Relaxed structures: Pnma Sr3GeO(100) on P42/nmc HfO2(100)

1 cell of Sr3GeO(100) on 4 of HfO2(100), with [001] along [010]; the film is strained by +2.3% and +0.0% in the plane and −0.5% along its normal. The learned potential PET-MAD placed the film on the substrate, for up to three pairs of terminations. DFT then relaxed up to 6 Å on each side of the interface, with the rest of the substrate held and the rest of the film rigid, and the same atoms of each slab alone.

The interface (14 Ge, 44 Hf, 102 O and 42 Sr atoms), relaxed in r2SCAN+rVV10:
202
Lattice="7.1284 0 0 0 10.3046 0 0 0 57.6" pbc="T T F"
O 1.782 0.911 6.982
O 5.346 0.911 6.982
O 1.781 3.343 7.047
O 5.345 3.343 7.047
O 1.782 6.063 6.982
O 5.346 6.063 6.982
O 1.781 8.495 7.047
O 5.345 8.495 7.047
Hf -0.001 2.046 7.322
Hf 3.564 2.046 7.322
Hf -0.001 7.199 7.322
Hf 3.564 7.199 7.322
Hf 1.782 4.676 8.586
Hf 5.347 4.676 8.586
Hf 1.782 9.829 8.586
Hf 5.347 9.829 8.586
O 0.001 0.693 8.834
O 3.565 0.693 8.834
O 0.001 5.846 8.834
O 3.565 5.846 8.834
O 3.563 3.313 8.881
O 7.128 3.313 8.881
O 3.563 8.465 8.881
O 7.128 8.465 8.881
O 1.781 4.135 10.647
O 5.345 4.135 10.647
O 1.781 9.288 10.647
O 5.345 9.288 10.647
O 1.783 1.568 10.803
O 5.347 1.568 10.803
Hf 0.002 2.522 10.813
Hf 3.566 2.522 10.813
O 1.783 6.72 10.803
O 5.347 6.72 10.803
Hf 0.002 7.675 10.813
Hf 3.566 7.675 10.813
Hf 1.782 0 12.486
Hf 5.346 0 12.486
O 0 1.038 12.486
O 3.564 1.038 12.486
O 0 3.615 12.486
O 3.564 3.615 12.486
Hf 1.782 5.152 12.486
Hf 5.346 5.152 12.486
O 0 6.191 12.486
O 3.564 6.191 12.486
O 0 8.767 12.486
O 3.564 8.767 12.486
O 1.782 1.538 14.268
O 5.346 1.538 14.268
Hf 0 2.576 14.268
Hf 3.564 2.576 14.268
O 1.782 4.114 14.268
O 5.346 4.114 14.268
O 1.782 6.69 14.268
O 5.346 6.69 14.268
Hf 0 7.729 14.268
Hf 3.564 7.729 14.268
O 1.782 9.266 14.268
O 5.346 9.266 14.268
Hf 1.782 0 16.05
Hf 5.346 0 16.05
O 0 1.038 16.05
O 3.564 1.038 16.05
O 0 3.615 16.05
O 3.564 3.615 16.05
Hf 1.782 5.152 16.05
Hf 5.346 5.152 16.05
O 0 6.191 16.05
O 3.564 6.191 16.05
O 0 8.767 16.05
O 3.564 8.767 16.05
O 1.782 1.538 17.833
O 5.346 1.538 17.833
Hf 0 2.576 17.833
Hf 3.564 2.576 17.833
O 1.782 4.114 17.833
O 5.346 4.114 17.833
O 1.782 6.69 17.833
O 5.346 6.69 17.833
Hf 0 7.729 17.833
Hf 3.564 7.729 17.833
O 1.782 9.266 17.833
O 5.346 9.266 17.833
Hf 1.782 0 19.615
Hf 5.346 0 19.615
O 0 1.038 19.615
O 3.564 1.038 19.615
O 0 3.615 19.615
O 3.564 3.615 19.615
Hf 1.782 5.152 19.615
Hf 5.346 5.152 19.615
O 0 6.191 19.615
O 3.564 6.191 19.615
O 0 8.767 19.615
O 3.564 8.767 19.615
O 1.786 1.671 21.197
O 1.788 6.823 21.199
Hf 3.608 2.475 21.295
Hf 3.611 7.625 21.297
Hf 0.081 2.633 21.385
O 5.414 4.038 21.416
Hf 0.084 7.786 21.391
O 5.416 9.191 21.418
O 5.382 1.466 21.505
O 1.569 4.29 21.459
O 5.386 6.617 21.505
O 1.567 9.443 21.46
O 3.435 3.557 23.015
O 3.436 8.707 23.015
O 3.374 0.951 23.083
O 3.383 6.103 23.082
Hf 5.163 5.007 23.204
Hf 5.154 10.156 23.205
O 0.367 3.243 23.396
O 0.38 8.39 23.404
O 7.028 0.683 23.456
O 7.033 5.838 23.458
Hf 1.716 4.881 23.573
Hf 1.712 10.021 23.573
Hf 3.46 2.38 24.649
O 5.302 3.598 24.74
Hf 3.47 7.533 24.658
O 5.316 8.753 24.729
O 5.068 6.228 24.947
O 5.059 1.081 24.953
Hf 6.798 2.146 24.983
Hf 6.807 7.299 25.01
O 1.695 1.436 25.177
O 1.711 6.583 25.163
O 2.422 3.995 25.292
O 2.442 9.159 25.29
Sr 4.371 4.839 26.82
Sr 4.366 10.005 26.824
Sr 1.954 2.341 27.817
Sr 2.107 7.481 27.947
Ge 5.893 7.467 27.938
Ge 5.881 2.315 28.003
O 2.398 4.917 28.322
O 2.396 10.129 28.322
Sr 0.282 4.997 29.492
Sr 0.286 9.978 29.488
Sr 3.766 4.736 30.209
Sr 3.767 10.279 30.207
Ge 2.321 7.498 31.541
Sr 6.254 2.341 31.624
O 5.913 4.896 31.607
Sr 5.639 7.497 31.579
O 5.914 10.093 31.608
Ge 2.329 2.349 31.78
Sr 0.736 5.223 33.214
Sr 0.736 9.764 33.216
Sr 4.302 0.07 33.563
Sr 4.299 4.613 33.561
Ge 5.946 7.494 35.045
Sr 1.941 2.341 35.116
O 2.343 4.915 35.159
Sr 2.744 7.494 35.201
O 2.342 10.072 35.157
Ge 5.868 2.342 35.27
Sr 0.384 5.221 36.753
Sr 0.385 9.766 36.757
Sr 3.948 0.072 37.103
Sr 3.949 4.611 37.101
Ge 2.304 7.493 38.585
Sr 6.309 2.342 38.657
O 5.905 4.918 38.697
Sr 5.505 7.494 38.74
O 5.908 10.069 38.699
Ge 2.381 2.341 38.811
Sr 0.736 5.223 40.294
Sr 0.736 9.764 40.296
Sr 4.302 0.07 40.643
Sr 4.299 4.613 40.641
Ge 5.946 7.494 42.126
Sr 1.941 2.341 42.196
O 2.343 4.915 42.239
O 2.342 10.072 42.237
Sr 2.744 7.494 42.281
Ge 5.868 2.342 42.35
Sr 0.384 5.221 43.833
Sr 0.385 9.766 43.837
Sr 3.948 0.072 44.183
Sr 3.949 4.611 44.181
Ge 2.355 7.497 45.599
Sr 6.24 2.342 45.787
O 5.896 4.931 45.766
Sr 5.516 7.495 45.776
O 5.896 10.055 45.768
Ge 2.421 2.341 45.879
Sr 0.834 5.193 47.215
Sr 0.834 9.796 47.218
Sr 4.387 4.716 47.891
Sr 4.386 10.271 47.891
Ge 6.065 7.494 49.086
Sr 2.227 2.345 49.186
Ge 6.139 2.339 49.213
O 2.174 4.971 49.259
O 2.174 10.013 49.261
Sr 2.712 7.496 49.395
Sr 0.122 4.984 50.585
Sr 0.121 10.009 50.586

The strained slab of Pnma Sr3GeO(100) alone (14 Ge, 14 O and 42 Sr atoms), relaxed in r2SCAN+rVV10:
70
Lattice="7.1284 0 0 0 10.3046 0 0 0 38.4" pbc="T T F"
Sr 4.62 4.825 7.296
Sr 4.619 10.072 7.297
Sr 2.112 2.296 8.6
O 2.578 4.827 8.647
O 2.578 10.069 8.648
Sr 2.465 7.448 8.712
Ge 5.723 7.448 8.726
Ge 5.778 2.296 8.803
Sr 0.364 5.039 10.005
Sr 0.363 9.856 10.006
Sr 3.921 4.655 10.671
Sr 3.92 10.24 10.673
Ge 2.336 7.447 12.02
Sr 6.33 2.295 12.125
O 5.985 4.859 12.133
Sr 5.661 7.448 12.129
O 5.985 10.036 12.133
Ge 2.395 2.296 12.245
Sr 0.798 5.176 13.716
Sr 0.798 9.718 13.719
Sr 4.364 0.023 14.066
Sr 4.361 4.567 14.063
Ge 6.008 7.448 15.548
Sr 2.002 2.295 15.619
O 2.404 4.869 15.662
Sr 2.806 7.447 15.704
O 2.404 10.026 15.66
Ge 5.93 2.295 15.773
Sr 0.446 5.175 17.255
Sr 0.447 9.72 17.259
Sr 4.01 0.025 17.605
Sr 4.011 4.564 17.604
Ge 2.365 7.447 19.088
Sr 6.37 2.295 19.16
O 5.967 4.872 19.2
Sr 5.567 7.447 19.242
O 5.969 10.023 19.202
Ge 2.443 2.295 19.314
Sr 0.798 5.176 20.796
Sr 0.798 9.718 20.799
Sr 4.364 0.023 21.146
Sr 4.361 4.567 21.143
Ge 6.008 7.448 22.628
Sr 2.002 2.295 22.699
O 2.404 4.869 22.742
O 2.404 10.026 22.74
Sr 2.806 7.447 22.784
Ge 5.93 2.295 22.853
Sr 0.446 5.175 24.335
Sr 0.447 9.72 24.34
Sr 4.01 0.025 24.686
Sr 4.011 4.564 24.684
Ge 2.417 7.45 26.101
Sr 6.301 2.296 26.29
O 5.958 4.884 26.269
Sr 5.578 7.449 26.279
O 5.958 10.008 26.27
Ge 2.482 2.295 26.382
Sr 0.896 5.147 27.718
Sr 0.895 9.75 27.721
Sr 4.449 4.669 28.393
Sr 4.447 10.224 28.393
Ge 6.126 7.447 29.589
Sr 2.289 2.298 29.689
Ge 6.201 2.293 29.716
O 2.236 4.925 29.762
O 2.236 9.967 29.764
Sr 2.773 7.449 29.898
Sr 0.184 4.937 31.087
Sr 0.183 9.962 31.088

The interface (14 Ge, 44 Hf, 102 O and 42 Sr atoms), relaxed in r2SCAN+rVV10:
202
Lattice="7.1284 0 0 0 10.3046 0 0 0 57.6" pbc="T T F"
O 1.782 0.911 6.902
O 5.346 0.911 6.902
O 1.782 6.063 6.902
O 5.346 6.063 6.902
O 1.781 3.343 6.967
O 5.345 3.343 6.967
O 1.781 8.495 6.967
O 5.345 8.495 6.967
Hf -0.001 2.046 7.242
Hf 3.564 2.046 7.242
Hf -0.001 7.199 7.242
Hf 3.564 7.199 7.242
Hf 1.782 4.676 8.507
Hf 5.347 4.676 8.507
Hf 1.782 9.829 8.507
Hf 5.347 9.829 8.507
O 0.001 0.693 8.754
O 3.565 0.693 8.754
O 3.563 3.313 8.801
O 7.128 3.313 8.801
O 0.001 5.846 8.754
O 3.565 5.846 8.754
O 3.563 8.465 8.801
O 7.128 8.465 8.801
O 1.781 4.135 10.567
O 5.345 4.135 10.567
O 1.781 9.288 10.567
O 5.345 9.288 10.567
O 1.783 1.568 10.723
O 5.347 1.568 10.723
Hf 0.002 2.522 10.733
Hf 3.566 2.522 10.733
O 1.783 6.72 10.723
O 5.347 6.72 10.723
Hf 0.002 7.675 10.733
Hf 3.566 7.675 10.733
Hf 1.782 0 12.407
Hf 5.346 0 12.407
O 0 1.038 12.407
O 3.564 1.038 12.407
O 0 3.615 12.407
O 3.564 3.615 12.407
Hf 1.782 5.152 12.407
Hf 5.346 5.152 12.407
O 0 6.191 12.407
O 3.564 6.191 12.407
O 0 8.767 12.407
O 3.564 8.767 12.407
O 1.782 1.538 14.189
O 5.346 1.538 14.189
Hf 0 2.576 14.189
Hf 3.564 2.576 14.189
O 1.782 4.114 14.189
O 5.346 4.114 14.189
O 1.782 6.69 14.189
O 5.346 6.69 14.189
Hf 0 7.729 14.189
Hf 3.564 7.729 14.189
O 1.782 9.266 14.189
O 5.346 9.266 14.189
Hf 1.782 0 15.971
Hf 5.346 0 15.971
O 0 1.038 15.971
O 3.564 1.038 15.971
O 0 3.615 15.971
O 3.564 3.615 15.971
Hf 1.782 5.152 15.971
Hf 5.346 5.152 15.971
O 0 6.191 15.971
O 3.564 6.191 15.971
O 0 8.767 15.971
O 3.564 8.767 15.971
O 1.782 1.538 17.753
O 5.346 1.538 17.753
Hf 0 2.576 17.753
Hf 3.564 2.576 17.753
O 1.782 4.114 17.753
O 5.346 4.114 17.753
O 1.782 6.69 17.753
O 5.346 6.69 17.753
Hf 0 7.729 17.753
Hf 3.564 7.729 17.753
O 1.782 9.266 17.753
O 5.346 9.266 17.753
Hf 1.782 0 19.535
Hf 5.346 0 19.535
O 0 1.038 19.535
O 3.564 1.038 19.535
O 0 3.615 19.535
O 3.564 3.615 19.535
Hf 1.782 5.152 19.535
Hf 5.346 5.152 19.535
O 0 6.191 19.535
O 3.564 6.191 19.535
O 0 8.767 19.535
O 3.564 8.767 19.535
O 5.306 1.539 21.266
Hf 7.053 2.538 21.259
Hf 3.543 2.622 21.337
O 5.339 4.116 21.334
O 1.94 4.192 21.338
O 5.387 6.689 21.268
Hf 3.64 7.689 21.258
Hf 0.02 7.776 21.337
O 1.625 9.343 21.337
O 5.354 9.271 21.333
O 1.747 1.59 21.386
O 1.816 6.745 21.386
O 0.07 3.622 22.972
O 3.501 8.772 22.969
O 3.541 1.11 23.157
O 6.949 1.057 23.23
O 3.688 3.678 23.196
Hf 5.491 5.05 23.215
Hf 1.85 5.136 23.199
O 3.747 6.208 23.23
O 0.023 6.261 23.165
O 6.998 8.829 23.197
Hf 5.201 10.204 23.222
Hf 1.711 10.295 23.188
Hf 7.071 2.531 24.748
Hf 3.627 7.68 24.74
O 1.729 1.363 24.835
Hf 3.315 2.572 24.84
O 1.709 3.925 24.845
O 1.842 6.514 24.843
Hf 0.256 7.719 24.838
O 1.853 9.074 24.831
O 5.905 4.257 24.992
O 4.771 9.413 24.996
O 5.18 1.83 25.306
O 5.516 6.988 25.318
Sr 0.455 5.119 26.748
Sr 3.026 10.26 26.712
Sr 5.44 2.489 27.913
Sr 5.292 7.692 27.905
Ge 1.718 2.535 27.999
Ge 1.77 7.718 28.025
O 5.538 5.122 28.239
O 5.121 10.253 28.222
Sr 3.401 4.984 29.433
Sr 0.013 10.134 29.651
Sr 3.656 0.145 29.995
Sr 6.854 5.284 30.164
Ge 5.326 2.576 31.516
Sr 1.444 2.56 31.605
O 1.798 5.151 31.613
Sr 2.067 7.695 31.557
Ge 5.361 7.784 31.647
O 1.767 10.283 31.628
Sr 3.718 0.295 33.193
Sr 3.719 4.837 33.196
Sr 0.156 5.447 33.543
Sr 0.153 9.99 33.541
Ge 1.8 2.566 35.025
O 5.324 5.144 35.137
Sr 4.923 7.718 35.096
O 5.325 10.293 35.139
Sr 5.727 2.566 35.181
Ge 1.722 7.718 35.25
Sr 3.366 0.293 36.732
Sr 3.368 4.839 36.736
Sr 6.931 5.449 37.083
Sr 6.932 9.987 37.081
Ge 5.286 2.566 38.565
Sr 2.163 7.719 38.637
Sr 1.359 2.566 38.719
O 1.762 5.142 38.679
O 1.759 10.295 38.677
Ge 5.364 7.718 38.791
Sr 3.718 0.295 40.273
Sr 3.719 4.837 40.276
Sr 0.156 5.447 40.623
Sr 0.153 9.99 40.621
Ge 1.8 2.566 42.105
O 5.324 5.144 42.217
Sr 4.923 7.718 42.176
O 5.325 10.293 42.219
Sr 5.727 2.566 42.261
Ge 1.722 7.718 42.33
Sr 3.366 0.293 43.812
Sr 3.368 4.839 43.817
Sr 6.931 5.449 44.163
Sr 6.932 9.987 44.161
O 1.769 -0.001 45.726
Ge 5.273 2.492 45.669
O 1.732 5.142 45.739
Sr 2.148 7.714 45.728
Sr 1.392 2.59 45.792
Ge 5.364 7.688 45.855
Sr 3.748 4.919 47.234
Sr 7.092 9.991 47.406
Sr 3.545 0.233 47.602
Sr 0.123 5.403 47.869
Ge 1.792 2.631 49.118
Ge 1.847 7.795 49.159
Sr 5.546 2.574 49.338
O 5.017 5.173 49.3
O 5.758 0.035 49.366
Sr 5.126 7.808 49.395
Sr 0.78 0.028 50.626
Sr 2.928 5.133 50.573

The strained slab of Pnma Sr3GeO(100) alone (14 Ge, 14 O and 42 Sr atoms), relaxed in r2SCAN+rVV10:
70
Lattice="7.1284 0 0 0 10.3046 0 0 0 38.4" pbc="T T F"
Sr 2.78 10.295 7.234
Sr 0.586 5.183 7.297
Sr 5.531 2.494 8.538
O 4.909 10.267 8.521
O 5.645 5.131 8.596
Sr 5.14 7.734 8.586
Ge 1.684 2.522 8.742
Ge 1.755 7.697 8.778
Sr 3.433 4.922 10.003
Sr 0 10.085 10.274
Sr 3.581 0.259 10.468
Sr 6.93 5.351 10.638
Ge 5.313 2.598 12.008
Sr 1.416 2.581 12.149
O 1.816 5.153 12.147
Sr 2.135 7.702 12.094
Ge 5.392 7.8 12.16
O 1.766 10.293 12.153
Sr 3.741 0.303 13.718
Sr 3.741 4.845 13.721
Sr 0.178 5.455 14.068
Sr 0.175 9.998 14.066
Ge 1.822 2.574 15.55
Sr 4.945 7.726 15.621
Sr 5.749 2.574 15.706
O 5.346 5.152 15.662
O 5.347 10.3 15.664
Ge 1.744 7.726 15.775
Sr 3.389 0.301 17.258
Sr 3.39 4.847 17.262
Sr 6.953 5.457 17.608
Sr 6.954 9.995 17.606
Ge 5.308 2.574 19.09
Sr 1.381 2.574 19.244
O 1.784 5.15 19.204
Sr 2.185 7.727 19.162
O 1.781 10.303 19.202
Ge 5.386 7.726 19.316
Sr 3.741 0.303 20.799
Sr 3.741 4.845 20.801
Sr 0.178 5.455 21.148
Sr 0.175 9.998 21.146
Ge 1.822 2.574 22.631
O 5.346 5.152 22.742
Sr 4.945 7.726 22.701
O 5.347 10.3 22.744
Sr 5.749 2.574 22.786
Ge 1.744 7.726 22.855
Sr 3.389 0.301 24.338
Sr 3.39 4.847 24.342
Sr 6.953 5.457 24.688
Sr 6.954 9.995 24.686
Ge 5.295 2.5 26.194
O 1.792 0.007 26.251
Sr 1.415 2.598 26.317
O 1.754 5.15 26.264
Sr 2.171 7.722 26.253
Ge 5.386 7.696 26.38
Sr 3.77 4.927 27.759
Sr 7.114 9.999 27.931
Sr 3.567 0.241 28.127
Sr 0.145 5.411 28.394
Ge 1.814 2.639 29.643
Ge 1.869 7.803 29.684
O 5.039 5.181 29.825
O 5.78 0.043 29.891
Sr 5.568 2.582 29.863
Sr 5.149 7.816 29.92
Sr 2.95 5.141 31.098
Sr 0.803 0.035 31.151
